Relaxed structures: Pnma BaCu2S2(100) on P4mm PbTiO3(100)

2 cells of BaCu2S2(100) on 5 of PbTiO3(100), with [010] along [010]; the film is strained by +0.1% and −2.7% in the plane and +1.4% along its normal. The learned potential PET-MAD placed the film on the substrate, for up to three pairs of terminations. DFT then relaxed up to 6 Å on each side of the interface, with the rest of the substrate held and the rest of the film rigid, and the same atoms of each slab alone.

The interface (20 Ba, 40 Cu, 75 O, 25 Pb, 40 S and 25 Ti atoms), relaxed in r2SCAN+rVV10:
225
Lattice="3.8953 0 0 0 20.6647 0 0 0 56" pbc="T T F"
O 1.945 2.581 7.19
Pb 0.01 3.959 7.202
O 1.945 6.714 7.19
Pb 0.01 8.092 7.202
O 1.945 10.847 7.19
Pb 0.01 12.225 7.202
O 1.945 14.98 7.19
Pb 0.01 16.358 7.202
O 1.945 19.113 7.19
Pb 0.01 20.491 7.202
Ti 1.952 2.214 9.038
Ti 1.952 6.347 9.038
Ti 1.952 10.479 9.038
Ti 1.952 14.613 9.038
Ti 1.952 18.745 9.038
O 1.941 0.439 9.051
O 3.893 2.579 9.07
O 1.941 4.572 9.051
O 3.893 6.712 9.07
O 1.941 8.704 9.051
O 3.893 10.844 9.07
O 1.941 12.838 9.051
O 3.893 14.977 9.07
O 1.941 16.97 9.051
O 3.893 19.11 9.07
O 1.944 2.558 11.042
O 1.944 6.691 11.042
O 1.944 10.824 11.042
O 1.944 14.957 11.042
O 1.944 19.09 11.042
Pb 0.008 4.118 11.066
Pb 0.008 8.251 11.066
Pb 0.008 12.384 11.066
Pb 0.008 16.517 11.066
Pb 0.008 20.65 11.066
O 1.948 0.443 12.976
Ti 1.948 2.231 12.976
O 0 2.542 12.976
O 1.948 4.576 12.976
Ti 1.948 6.364 12.976
O 0 6.676 12.976
O 1.948 8.709 12.976
Ti 1.948 10.496 12.976
O 0 10.808 12.976
O 1.948 12.842 12.976
Ti 1.948 14.629 12.976
O 0 14.941 12.976
O 1.948 16.975 12.976
Ti 1.948 18.762 12.976
O 0 19.074 12.976
Pb 0 0.016 14.924
O 1.948 2.542 14.924
Pb 0 4.149 14.924
O 1.948 6.676 14.924
Pb 0 8.282 14.924
O 1.948 10.808 14.924
Pb 0 12.415 14.924
O 1.948 14.941 14.924
Pb 0 16.548 14.924
O 1.948 19.074 14.924
O 1.948 0.443 16.871
Ti 1.948 2.231 16.871
O 0 2.542 16.871
O 1.948 4.576 16.871
Ti 1.948 6.364 16.871
O 0 6.676 16.871
O 1.948 8.709 16.871
Ti 1.948 10.496 16.871
O 0 10.808 16.871
O 1.948 12.842 16.871
Ti 1.948 14.629 16.871
O 0 14.941 16.871
O 1.948 16.975 16.871
Ti 1.948 18.762 16.871
O 0 19.074 16.871
Pb 0 0.016 18.819
O 1.948 2.542 18.819
Pb 0 4.149 18.819
O 1.948 6.676 18.819
Pb 0 8.282 18.819
O 1.948 10.808 18.819
Pb 0 12.415 18.819
O 1.948 14.941 18.819
Pb 0 16.548 18.819
O 1.948 19.074 18.819
O 1.937 0.43 20.665
Ti 1.936 2.219 20.684
O 3.883 2.492 20.73
Ti 1.933 6.353 20.738
O 3.883 6.655 20.728
O 1.938 8.725 20.703
O 1.933 4.551 20.765
Ti 1.939 10.476 20.75
O 3.887 10.844 20.818
Ti 1.944 14.676 20.825
O 3.892 14.993 20.817
O 1.938 17.046 20.827
Ti 1.938 18.814 20.757
O 3.884 19.131 20.821
O 1.942 12.888 20.906
Pb 3.872 0.204 22.606
O 1.925 6.738 22.613
O 1.921 2.24 22.668
Pb 3.862 4.327 22.654
Pb 3.881 12.348 22.75
Pb 3.872 8.192 22.756
O 1.93 10.69 22.827
O 1.942 15.052 22.765
O 1.923 19.329 22.793
Pb 0.002 16.554 22.853
O 1.916 4.452 24.12
Ti 1.904 2.453 24.448
O 3.863 6.55 24.48
Ti 1.912 6.178 24.63
O 3.891 14.822 24.591
O 3.855 2.665 24.727
Ti 1.922 10.373 24.675
Ti 1.942 14.487 24.705
Ti 1.923 19.279 24.661
O 1.931 12.696 24.848
O 1.916 8.598 24.864
O 3.868 10.645 24.946
O 1.909 17.534 24.936
O 3.85 19.503 24.922
O 1.896 0.772 25.144
S 1.892 5.635 26.816
Ba 3.838 8.002 26.846
Ba 3.862 17.309 26.807
Ba 3.877 12.608 26.959
S 1.947 14.984 26.977
Ba 3.808 1.077 27.055
S 1.87 10.247 27.888
S 1.833 19.55 28.06
Cu 1.771 5.916 29.005
Cu 3.712 4.183 29.06
Cu 3.799 10.261 29.099
S 1.762 2.898 29.154
Cu 3.568 14.75 29.442
Cu 3.766 19.314 29.359
S 1.641 13.496 29.755
S 3.722 6.449 29.914
S 3.653 16.979 30.04
Cu 1.74 0.855 30.177
Cu 1.766 11.316 30.397
Cu 1.663 15.794 30.633
S 3.689 0.153 31.192
S 3.684 10.434 31.338
Ba 1.743 8.025 31.864
Ba 3.672 3.17 32.028
Ba 1.736 18.564 32.064
Ba 3.653 13.388 32.307
S 1.726 5.272 33.01
S 1.726 15.604 33.01
Cu 3.674 0.202 33.715
Cu 3.674 10.535 33.715
Cu 3.672 6.078 33.973
Cu 3.672 16.41 33.973
S 1.726 1.437 34.311
S 1.726 11.769 34.311
S 3.671 8.316 34.662
S 3.671 18.648 34.662
Cu 1.724 3.673 35.001
Cu 1.724 14.005 35.001
Cu 1.724 9.55 35.258
Cu 1.724 19.883 35.258
S 3.672 4.479 35.96
S 3.672 14.812 35.96
Ba 1.725 6.71 36.737
Ba 1.725 17.043 36.737
Ba 3.674 1.542 36.896
Ba 3.674 11.874 36.896
S 1.724 9.645 37.672
S 1.724 19.977 37.672
Cu 3.671 4.385 38.372
Cu 3.671 14.718 38.372
Cu 3.673 8.837 38.631
Cu 3.673 19.17 38.631
S 1.724 3.148 38.971
S 1.724 13.481 38.971
S 3.674 6.601 39.319
S 3.674 16.934 39.319
Cu 1.725 0.91 39.66
Cu 1.725 11.242 39.66
Cu 1.726 5.37 39.918
Cu 1.726 15.702 39.918
S 3.672 0.104 40.622
S 3.672 10.437 40.622
Ba 1.724 8.207 41.403
Ba 1.724 18.54 41.403
Ba 3.671 3.043 41.549
Ba 3.671 13.376 41.549
S 1.726 5.272 42.331
S 1.726 15.604 42.331
Cu 3.674 0.202 43.036
Cu 3.674 10.535 43.036
Cu 3.672 6.078 43.294
Cu 3.672 16.41 43.294
S 1.726 1.437 43.632
S 1.726 11.769 43.632
S 3.671 8.316 43.983
S 3.671 18.648 43.983
Cu 1.723 3.695 44.29
Cu 1.723 14.027 44.29
Cu 1.724 9.54 44.529
Cu 1.724 19.872 44.529
S 3.671 4.458 45.234
S 3.671 14.79 45.234
Ba 1.723 6.661 46.025
Ba 1.723 16.994 46.025
Ba 3.671 1.56 46.13
Ba 3.671 11.892 46.13
S 1.725 9.579 47.207
S 1.725 19.911 47.207
Cu 3.671 4.307 47.676
Cu 3.671 14.639 47.676
Cu 3.676 8.632 47.897
Cu 3.676 18.964 47.897
S 1.726 3.126 48.315
S 1.726 13.459 48.315
Cu 1.719 0.98 48.51
Cu 1.719 11.312 48.51
S 3.673 6.515 48.662
S 3.673 16.847 48.662
Cu 1.724 5.411 48.888
Cu 1.724 15.744 48.888

The strained slab of Pnma BaCu2S2(100) alone (20 Ba, 40 Cu and 40 S atoms), relaxed in r2SCAN+rVV10:
100
Lattice="3.8953 0 0 0 20.6647 0 0 0 35.84" pbc="T T F"
S 3.524 4.646 6.847
S 3.525 14.979 6.848
Ba 1.577 6.736 7.553
Ba 1.577 17.068 7.554
Ba 3.524 1.832 7.801
Ba 3.525 12.165 7.8
S 1.577 9.817 8.346
S 1.577 20.149 8.348
Cu 3.525 4.628 9.165
Cu 3.525 14.961 9.166
Cu 3.525 9.034 9.348
Cu 3.525 19.367 9.35
S 1.577 3.254 9.834
S 1.578 13.586 9.834
S 3.525 6.783 10.127
S 3.525 17.115 10.128
Cu 1.577 0.915 10.392
Cu 1.577 11.244 10.389
Cu 1.577 5.468 10.726
Cu 1.577 15.8 10.726
S 3.524 0.235 11.418
S 3.525 10.566 11.417
Ba 1.577 8.329 12.197
Ba 1.577 18.661 12.197
Ba 3.525 3.149 12.352
Ba 3.526 13.481 12.351
S 1.578 5.398 13.119
S 1.578 15.73 13.119
Cu 3.527 0.328 13.824
Cu 3.527 10.66 13.824
Cu 3.525 6.204 14.082
Cu 3.525 16.536 14.082
S 1.578 1.563 14.42
S 1.578 11.895 14.42
S 3.523 8.441 14.771
S 3.523 18.774 14.771
Cu 1.576 3.799 15.111
Cu 1.576 14.131 15.111
Cu 1.576 9.676 15.367
Cu 1.576 20.008 15.367
S 3.524 4.605 16.069
S 3.524 14.938 16.069
Ba 1.577 6.836 16.846
Ba 1.577 17.168 16.846
Ba 3.526 1.668 17.005
Ba 3.526 12 17.005
S 1.576 9.771 17.781
S 1.576 20.103 17.781
Cu 3.523 4.511 18.481
Cu 3.523 14.844 18.481
Cu 3.525 8.963 18.741
Cu 3.525 19.295 18.741
S 1.576 3.274 19.081
S 1.576 13.606 19.081
S 3.526 6.727 19.429
S 3.526 17.06 19.429
Cu 1.577 1.036 19.769
Cu 1.577 11.368 19.769
Cu 1.578 5.496 20.027
Cu 1.578 15.828 20.027
S 3.525 0.23 20.731
S 3.525 10.563 20.731
Ba 1.577 8.333 21.512
Ba 1.577 18.666 21.512
Ba 3.524 3.169 21.658
Ba 3.524 13.501 21.658
S 1.578 5.398 22.44
S 1.578 15.73 22.44
Cu 3.527 0.328 23.145
Cu 3.527 10.66 23.145
Cu 3.525 6.204 23.403
Cu 3.525 16.536 23.403
S 1.578 1.563 23.741
S 1.578 11.895 23.741
S 3.523 8.441 24.093
S 3.523 18.774 24.093
Cu 1.575 3.821 24.4
Cu 1.575 14.153 24.4
Cu 1.576 9.666 24.638
Cu 1.576 19.998 24.638
S 3.523 4.584 25.344
S 3.523 14.916 25.344
Ba 1.575 6.787 26.134
Ba 1.575 17.119 26.134
Ba 3.523 1.685 26.239
Ba 3.523 12.018 26.239
S 1.577 9.704 27.316
S 1.577 20.037 27.316
Cu 3.524 4.432 27.786
Cu 3.524 14.765 27.786
Cu 3.528 8.758 28.006
Cu 3.528 19.09 28.006
S 1.578 3.252 28.424
S 1.578 13.584 28.424
Cu 1.571 1.106 28.619
Cu 1.571 11.438 28.619
S 3.525 6.641 28.771
S 3.525 16.973 28.771
Cu 1.577 5.537 28.997
Cu 1.577 15.869 28.997

The interface (20 Ba, 40 Cu, 75 O, 25 Pb, 40 S and 25 Ti atoms), relaxed in r2SCAN+rVV10:
225
Lattice="3.8953 0 0 0 20.6647 0 0 0 56" pbc="T T F"
O 1.945 2.581 6.975
Pb 0.01 3.959 6.987
O 1.945 6.714 6.975
Pb 0.01 8.092 6.987
O 1.945 10.847 6.975
Pb 0.01 12.225 6.987
O 1.945 14.98 6.975
Pb 0.01 16.358 6.987
O 1.945 19.113 6.975
Pb 0.01 20.491 6.987
O 1.941 0.439 8.836
Ti 1.952 2.214 8.822
O 1.941 4.572 8.836
Ti 1.952 6.347 8.822
O 1.941 8.704 8.836
Ti 1.952 10.479 8.822
O 1.941 12.838 8.836
Ti 1.952 14.613 8.822
O 1.941 16.97 8.836
Ti 1.952 18.745 8.822
O 3.893 2.579 8.854
O 3.893 6.712 8.854
O 3.893 10.844 8.854
O 3.893 14.977 8.854
O 3.893 19.11 8.854
O 1.944 2.558 10.827
O 1.944 6.691 10.827
O 1.944 10.824 10.827
O 1.944 14.957 10.827
O 1.944 19.09 10.827
Pb 0.008 4.118 10.851
Pb 0.008 8.251 10.851
Pb 0.008 12.384 10.851
Pb 0.008 16.517 10.851
Pb 0.008 20.65 10.851
O 1.948 0.443 12.761
Ti 1.948 2.231 12.761
O 0 2.542 12.761
O 1.948 4.576 12.761
Ti 1.948 6.364 12.761
O 0 6.676 12.761
O 1.948 8.709 12.761
Ti 1.948 10.496 12.761
O 0 10.808 12.761
O 1.948 12.842 12.761
Ti 1.948 14.629 12.761
O 0 14.941 12.761
O 1.948 16.975 12.761
Ti 1.948 18.762 12.761
O 0 19.074 12.761
Pb 0 0.016 14.708
O 1.948 2.542 14.708
Pb 0 4.149 14.708
O 1.948 6.676 14.708
Pb 0 8.282 14.708
O 1.948 10.808 14.708
Pb 0 12.415 14.708
O 1.948 14.941 14.708
Pb 0 16.548 14.708
O 1.948 19.074 14.708
O 1.948 0.443 16.656
Ti 1.948 2.231 16.656
O 0 2.542 16.656
O 1.948 4.576 16.656
Ti 1.948 6.364 16.656
O 0 6.676 16.656
O 1.948 8.709 16.656
Ti 1.948 10.496 16.656
O 0 10.808 16.656
O 1.948 12.842 16.656
Ti 1.948 14.629 16.656
O 0 14.941 16.656
O 1.948 16.975 16.656
Ti 1.948 18.762 16.656
O 0 19.074 16.656
Pb 0 0.016 18.604
O 1.948 2.542 18.604
Pb 0 4.149 18.604
O 1.948 6.676 18.604
Pb 0 8.282 18.604
O 1.948 10.808 18.604
Pb 0 12.415 18.604
O 1.948 14.941 18.604
Pb 0 16.548 18.604
O 1.948 19.074 18.604
O 1.95 0.464 20.532
Ti 1.952 2.231 20.508
O 0.002 2.565 20.538
O 1.948 4.578 20.501
Ti 1.95 6.354 20.492
O 3.895 6.652 20.529
O 1.946 12.845 20.528
Ti 1.944 14.606 20.525
O 1.946 8.707 20.56
Ti 1.945 10.486 20.556
O 3.894 10.81 20.559
O 3.894 14.958 20.558
O 1.952 17.025 20.644
Ti 1.949 18.817 20.585
O 0.003 19.102 20.584
O 1.949 2.614 22.475
Pb 0.015 4.305 22.471
O 1.944 6.544 22.466
Pb 0.002 8.287 22.543
O 1.948 10.81 22.51
O 1.947 14.845 22.52
Pb 3.88 16.65 22.508
O 1.953 19.178 22.528
Pb 0.01 0.025 22.63
Pb 3.882 12.33 22.579
O 1.943 8.534 24.237
Ti 1.971 2.585 24.301
Ti 1.959 6.389 24.313
Ti 1.901 14.739 24.334
O 1.969 16.89 24.325
O 3.887 6.636 24.419
Ti 1.947 10.258 24.448
O 0.001 10.664 24.396
O 0.006 19.09 24.385
O 3.891 2.714 24.528
O 1.938 4.623 24.459
Ti 1.959 18.652 24.489
O 1.964 12.94 24.643
O 1.945 0.831 24.727
O 0.029 14.887 24.659
Ba 0.006 12.46 26.392
Ba 0.003 0.745 26.5
S 1.952 19.014 26.84
S 1.952 10.047 26.941
Cu 0.005 8.906 27.293
Cu 0.004 18.164 27.368
Cu 0.005 4.344 27.654
S 1.952 3.23 27.821
Cu 1.952 5.847 28.097
S 0.005 6.853 28.258
Cu 0.006 15.041 28.264
S 1.954 13.839 28.365
Cu 1.953 11.516 29.019
Cu 1.952 1.42 29.235
S 0.005 17.051 29.209
Cu 1.953 15.926 29.593
S 0.004 0.578 29.942
S 0.005 10.814 30.02
Ba 1.953 8.45 30.534
Ba 1.952 18.929 30.741
Ba 0.004 3.57 30.902
Ba 0.005 13.699 31.087
S 1.952 5.656 31.793
S 1.952 15.955 31.902
Cu 0.007 0.575 32.42
Cu 0.007 10.907 32.42
Cu 0.005 6.451 32.678
Cu 0.005 16.783 32.678
S 1.953 1.81 33.016
S 1.953 12.142 33.016
S 0.003 8.688 33.367
S 0.003 19.021 33.367
Cu 1.952 4.046 33.706
Cu 1.952 14.378 33.706
Cu 1.952 9.923 33.962
Cu 1.952 20.255 33.962
S 0.004 4.852 34.665
S 0.004 15.185 34.665
Ba 1.953 7.083 35.441
Ba 1.953 17.415 35.441
Ba 0.006 1.915 35.6
Ba 0.006 12.247 35.6
S 1.951 10.018 36.377
S 1.951 20.35 36.377
Cu 0.003 4.758 37.076
Cu 0.003 15.091 37.076
Cu 0.005 9.21 37.336
Cu 0.005 19.542 37.336
S 1.952 3.521 37.676
S 1.952 13.853 37.676
S 0.006 6.974 38.024
S 0.006 17.307 38.024
Cu 1.952 1.282 38.365
Cu 1.952 11.615 38.365
Cu 1.953 5.743 38.622
Cu 1.953 16.075 38.622
S 0.005 0.477 39.327
S 0.005 10.81 39.327
Ba 1.952 8.58 40.108
Ba 1.952 18.913 40.108
Ba 0.004 3.416 40.254
Ba 0.004 13.748 40.254
S 1.954 5.645 41.036
S 1.954 15.977 41.036
Cu 0.007 0.575 41.741
Cu 0.007 10.907 41.741
Cu 0.005 6.451 41.999
Cu 0.005 16.783 41.999
S 1.953 1.81 42.337
S 1.953 12.142 42.337
S 0.003 8.688 42.688
S 0.003 19.021 42.688
Cu 1.952 4.046 43.027
Cu 1.952 14.378 43.027
Cu 1.952 9.923 43.283
Cu 1.952 20.255 43.283
S 0.004 4.867 43.944
S 0.004 15.199 43.944
Ba 1.952 7.087 44.667
Ba 1.952 17.419 44.667
Ba 0.003 1.94 45.012
Ba 0.003 12.272 45.012
S 1.95 9.971 45.618
S 1.95 20.303 45.618
Cu 0.003 4.726 46.309
Cu 0.003 15.059 46.309
Cu 0.002 9.406 46.653
Cu 0.002 19.738 46.653
S 1.952 3.674 46.965
S 1.952 14.007 46.965
S 0.004 7.09 47.509
S 0.004 17.422 47.509
Cu 1.952 5.851 47.567
Cu 1.952 16.183 47.567
Cu 1.952 1.789 48.149
Cu 1.952 12.122 48.149
S 0.004 0.734 48.578
S 0.004 11.066 48.578
Ba 1.95 8.925 49.079
Ba 1.95 19.258 49.079

The strained slab of Pnma BaCu2S2(100) alone (20 Ba, 40 Cu and 40 S atoms), relaxed in r2SCAN+rVV10:
100
Lattice="3.8953 0 0 0 20.6647 0 0 0 35.84" pbc="T T F"
Ba 0.003 1.537 6.703
Ba 0.004 11.866 6.707
S 1.952 9.727 7.198
S 1.95 20.064 7.2
Cu 0.004 8.7 7.604
Cu 0.002 19.035 7.607
S 1.951 3.415 8.248
Cu 0.003 4.632 8.212
S 1.952 13.749 8.249
Cu 0.004 14.965 8.213
S 0.004 6.809 8.785
S 0.004 17.143 8.785
Cu 1.951 1.179 9.135
Cu 1.952 11.519 9.143
Cu 1.951 5.747 9.435
Cu 1.951 16.08 9.435
S 0.003 0.572 10.131
S 0.004 10.905 10.13
Ba 1.952 8.582 10.735
Ba 1.951 18.915 10.737
Ba 0.003 3.435 11.114
Ba 0.003 13.769 11.115
S 1.951 5.667 11.82
S 1.951 16 11.82
Cu 0.005 0.589 12.492
Cu 0.005 10.921 12.492
Cu 0.003 6.464 12.75
Cu 0.003 16.797 12.75
S 1.952 1.824 13.088
S 1.952 12.156 13.088
S 0.001 8.702 13.439
S 0.001 19.035 13.439
Cu 1.95 4.059 13.778
Cu 1.95 14.392 13.778
Cu 1.95 9.937 14.035
Cu 1.95 20.269 14.035
S 0.002 4.866 14.737
S 0.002 15.198 14.737
Ba 1.951 7.097 15.514
Ba 1.951 17.429 15.514
Ba 0.004 1.929 15.673
Ba 0.004 12.261 15.673
S 1.95 10.031 16.449
S 1.95 20.364 16.449
Cu 0.001 4.772 17.149
Cu 0.001 15.104 17.149
Cu 0.003 9.224 17.408
Cu 0.003 19.556 17.408
S 1.95 3.535 17.748
S 1.95 13.867 17.748
S 0.005 6.988 18.096
S 0.005 17.32 18.096
Cu 1.951 1.296 18.437
Cu 1.951 11.629 18.437
Cu 1.952 5.756 18.695
Cu 1.952 16.089 18.695
S 0.003 0.491 19.399
S 0.003 10.823 19.399
Ba 1.95 8.594 20.18
Ba 1.95 18.927 20.18
Ba 0.002 3.43 20.326
Ba 0.002 13.762 20.326
S 1.952 5.659 21.108
S 1.952 15.991 21.108
Cu 0.005 0.589 21.813
Cu 0.005 10.921 21.813
Cu 0.003 6.464 22.071
Cu 0.003 16.797 22.071
S 1.952 1.824 22.409
S 1.952 12.156 22.409
S 0.001 8.702 22.76
S 0.001 19.035 22.76
Cu 1.95 4.059 23.099
Cu 1.95 14.392 23.099
Cu 1.95 9.937 23.356
Cu 1.95 20.269 23.356
S 0.003 4.881 24.016
S 0.003 15.213 24.016
Ba 1.95 7.101 24.739
Ba 1.95 17.433 24.739
Ba 0.002 1.953 25.084
Ba 0.002 12.286 25.084
S 1.948 9.984 25.69
S 1.948 20.317 25.69
Cu 0.001 4.74 26.381
Cu 0.001 15.072 26.381
Cu 0.001 9.42 26.726
Cu 0.001 19.752 26.726
S 1.95 3.688 27.037
S 1.95 14.021 27.037
Cu 1.95 5.865 27.639
S 0.002 7.104 27.581
Cu 1.95 16.197 27.639
S 0.002 17.436 27.581
Cu 1.95 1.803 28.221
Cu 1.95 12.136 28.221
S 0.002 0.748 28.651
S 0.002 11.08 28.651
Ba 1.948 8.939 29.151
Ba 1.948 19.272 29.151

The interface (20 Ba, 40 Cu, 75 O, 25 Pb, 40 S and 25 Ti atoms), relaxed in r2SCAN+rVV10:
225
Lattice="3.8953 0 0 0 20.6647 0 0 0 56" pbc="T T F"
O 1.945 2.581 7.189
Pb 0.01 3.959 7.201
O 1.945 6.714 7.189
Pb 0.01 8.092 7.201
O 1.945 10.847 7.189
Pb 0.01 12.225 7.201
O 1.945 14.98 7.189
Pb 0.01 16.358 7.201
O 1.945 19.113 7.189
Pb 0.01 20.491 7.201
O 1.941 0.439 9.05
Ti 1.952 2.214 9.037
O 1.941 4.572 9.05
Ti 1.952 6.347 9.037
O 1.941 8.704 9.05
Ti 1.952 10.479 9.037
O 1.941 12.838 9.05
Ti 1.952 14.613 9.037
O 1.941 16.97 9.05
Ti 1.952 18.745 9.037
O 3.893 2.579 9.069
O 3.893 6.712 9.069
O 3.893 10.844 9.069
O 3.893 14.977 9.069
O 3.893 19.11 9.069
O 1.944 2.558 11.041
O 1.944 6.691 11.041
O 1.944 10.824 11.041
O 1.944 14.957 11.041
O 1.944 19.09 11.041
Pb 0.008 4.118 11.065
Pb 0.008 8.251 11.065
Pb 0.008 12.384 11.065
Pb 0.008 16.517 11.065
Pb 0.008 20.65 11.065
O 1.948 0.443 12.975
Ti 1.948 2.231 12.975
O 0 2.542 12.975
O 1.948 4.576 12.975
Ti 1.948 6.364 12.975
O 0 6.676 12.975
O 1.948 8.709 12.975
Ti 1.948 10.496 12.975
O 0 10.808 12.975
O 1.948 12.842 12.975
Ti 1.948 14.629 12.975
O 0 14.941 12.975
O 1.948 16.975 12.975
Ti 1.948 18.762 12.975
O 0 19.074 12.975
Pb 0 0.016 14.923
O 1.948 2.542 14.923
Pb 0 4.149 14.923
O 1.948 6.676 14.923
Pb 0 8.282 14.923
O 1.948 10.808 14.923
Pb 0 12.415 14.923
O 1.948 14.941 14.923
Pb 0 16.548 14.923
O 1.948 19.074 14.923
O 1.948 0.443 16.87
Ti 1.948 2.231 16.87
O 0 2.542 16.87
O 1.948 4.576 16.87
Ti 1.948 6.364 16.87
O 0 6.676 16.87
O 1.948 8.709 16.87
Ti 1.948 10.496 16.87
O 0 10.808 16.87
O 1.948 12.842 16.87
Ti 1.948 14.629 16.87
O 0 14.941 16.87
O 1.948 16.975 16.87
Ti 1.948 18.762 16.87
O 0 19.074 16.87
Pb 0 0.016 18.818
O 1.948 2.542 18.818
Pb 0 4.149 18.818
O 1.948 6.676 18.818
Pb 0 8.282 18.818
O 1.948 10.808 18.818
Pb 0 12.415 18.818
O 1.948 14.941 18.818
Pb 0 16.548 18.818
O 1.948 19.074 18.818
O 1.917 8.682 20.676
Ti 1.927 10.436 20.702
O 3.874 10.783 20.725
O 1.969 0.461 20.775
Ti 1.966 2.249 20.779
O 0.021 2.529 20.765
O 1.928 4.581 20.793
Ti 1.925 6.356 20.756
O 3.849 6.679 20.756
O 1.942 12.855 20.786
Ti 1.952 14.642 20.757
O 0.024 14.938 20.755
O 1.974 17.021 20.787
Ti 1.968 18.788 20.751
O 0.024 19.114 20.797
Pb 3.886 12.429 22.639
Pb 0.04 0.177 22.746
O 2.017 2.445 22.741
O 1.809 6.762 22.704
O 1.883 10.621 22.67
O 2.024 14.917 22.71
O 2 19.182 22.75
Pb 0.022 4.188 22.841
Pb 3.831 8.286 22.755
Pb 0.052 16.573 22.868
O 1.897 12.709 24.316
O 3.693 6.683 24.53
Ti 1.955 10.565 24.504
O 2.042 17.042 24.522
O 0.1 2.506 24.565
O 1.796 4.665 24.579
Ti 1.859 6.452 24.618
Ti 2.001 14.44 24.553
O 0.092 14.827 24.625
Ti 2.038 18.786 24.554
Ti 1.994 2.251 24.688
O 3.776 10.796 24.697
O 1.774 8.754 24.807
O 0.082 19.087 24.771
O 2.052 0.49 24.97
Cu 0.634 4.294 26.469
Cu 0.982 8.888 26.562
Cu 0.341 14.899 26.644
Cu 0.266 19.183 26.71
Cu 2.393 0.546 27.031
S 2.513 3.091 27.06
S 2.303 13.639 27.077
S 0.879 6.594 27.256
Cu 2.516 11.354 27.526
S 0.422 17.027 27.55
Cu 2.751 5.367 27.831
Cu 2.353 15.79 28.04
S 0.447 0.096 28.248
S 0.581 10.405 28.169
Ba 2.608 8.19 29.314
Ba 2.394 18.578 29.413
Ba 0.583 2.929 29.458
Ba 0.463 13.357 29.55
S 2.565 5.229 30.285
S 2.426 15.574 30.419
Cu 0.52 0.157 31.203
Cu 0.614 5.963 31.241
Cu 0.541 10.481 31.236
Cu 0.48 16.348 31.3
S 2.479 1.371 31.615
S 2.479 11.704 31.615
S 0.534 8.251 31.963
S 0.534 18.583 31.963
Cu 2.48 3.61 32.303
Cu 2.48 13.942 32.303
Cu 2.481 9.482 32.561
Cu 2.481 19.814 32.561
S 0.533 4.415 33.265
S 0.533 14.748 33.265
Ba 2.48 6.644 34.047
Ba 2.48 16.977 34.047
Ba 0.532 1.476 34.192
Ba 0.532 11.809 34.192
S 2.482 9.58 34.974
S 2.482 19.912 34.974
Cu 0.535 4.317 35.679
Cu 0.535 14.65 35.679
Cu 0.532 8.774 35.937
Cu 0.532 19.106 35.937
S 2.481 3.083 36.275
S 2.481 13.415 36.275
S 0.531 6.536 36.627
S 0.531 16.869 36.627
Cu 2.48 0.847 36.966
Cu 2.48 11.179 36.966
Cu 2.479 5.302 37.222
Cu 2.479 15.634 37.222
S 0.532 0.04 37.924
S 0.532 10.372 37.924
Ba 2.481 8.142 38.701
Ba 2.481 18.474 38.701
Ba 0.534 2.978 38.86
Ba 0.534 13.31 38.86
S 2.479 5.207 39.636
S 2.479 15.54 39.636
Cu 0.531 0.134 40.336
Cu 0.531 10.466 40.336
Cu 0.533 6.015 40.596
Cu 0.533 16.347 40.596
S 2.479 1.371 40.935
S 2.479 11.704 40.935
S 0.534 8.251 41.284
S 0.534 18.583 41.284
Cu 2.48 3.61 41.624
Cu 2.48 13.942 41.624
Cu 2.481 9.482 41.882
Cu 2.481 19.814 41.882
S 0.533 4.415 42.586
S 0.533 14.748 42.586
Ba 2.48 6.644 43.367
Ba 2.48 16.977 43.367
Ba 0.531 1.477 43.521
Ba 0.531 11.809 43.521
S 2.481 9.582 44.275
S 2.481 19.915 44.275
Cu 0.53 4.302 44.956
Cu 0.53 14.634 44.956
Cu 0.532 8.858 45.257
Cu 0.532 19.191 45.257
S 2.481 3.041 45.587
S 2.481 13.373 45.587
S 0.531 6.542 45.862
S 0.531 16.875 45.862
Cu 2.477 0.792 46.352
Cu 2.477 11.124 46.352
Cu 2.47 5.225 46.556
Cu 2.47 15.557 46.556
S 0.531 10.327 47.328
S 0.531 20.659 47.328
Ba 2.478 7.999 47.894
Ba 2.478 18.331 47.894
Ba 0.528 3.092 48.161
Ba 0.528 13.425 48.161
S 2.475 5.18 48.871
S 2.475 15.513 48.871
